Relaxed structures from a DFT study of the recoil ejection of Cl from the surface of initially bare W(110), then modified (added Cl: 1.2 per nm²)

They can include metastable forms, forms that only their symmetry keeps from distorting, and reference structures, such as a clean host or a free molecule. Many lattices were held, and may come from another functional. Learned potentials proposed many of the starting structures, and made any amorphous part.

A slab (1 Cl and 60 W atoms), relaxed in r2SCAN with the first 24 atoms held:
61
Lattice="10.4849 0 0 -3.8127 8.0879 0 0 0 24.8" pbc="T T F"
W 1.43 0.674 2
W 6.672 0.674 2
W -0.953 2.022 2
W 4.289 2.022 2
W 1.906 3.37 2
W 7.149 3.37 2
W -0.477 4.718 2
W 4.766 4.718 2
W -2.86 6.066 2
W 2.383 6.066 2
W 0 7.414 2
W 5.242 7.414 2
W 0 0 4.235
W 5.242 0 4.235
W 2.86 1.348 4.235
W 8.102 1.348 4.235
W 0.477 2.696 4.235
W 5.719 2.696 4.235
W -1.906 4.044 4.235
W 3.336 4.044 4.235
W 0.953 5.392 4.235
W 6.196 5.392 4.235
W -1.43 6.74 4.235
W 3.813 6.74 4.235
W 1.431 0.675 6.464
W 6.674 0.67 6.471
W -0.953 2.022 6.464
W 4.292 2.022 6.471
W 1.907 3.37 6.463
W 7.149 3.368 6.469
W -0.477 4.72 6.464
W 4.765 4.719 6.467
W 2.384 6.066 6.473
W 7.624 6.065 6.462
W 0 7.415 6.464
W 5.242 7.413 6.473
W 8.105 1.341 8.715
W 2.863 1.351 8.696
W 0.476 2.695 8.698
W 5.723 2.69 8.699
W 3.33 4.046 8.707
W 8.577 4.044 8.695
W 0.947 5.379 8.694
W 6.199 5.394 8.706
W -1.429 6.74 8.699
W 3.814 6.74 8.72
W -3.798 8.087 8.693
W 1.434 8.079 8.718
W 1.417 0.678 10.831
W -0.942 2.038 10.83
W -0.463 4.724 10.839
W 4.79 4.656 10.836
W 7.606 6.061 10.848
W -0.02 7.403 10.833
W 6.644 0.729 10.882
W 4.289 1.999 10.851
W 1.918 3.387 10.852
W 7.162 3.356 10.854
W 2.395 6.039 10.886
W 5.272 7.388 10.88
Cl 3.507 7.378 12.793
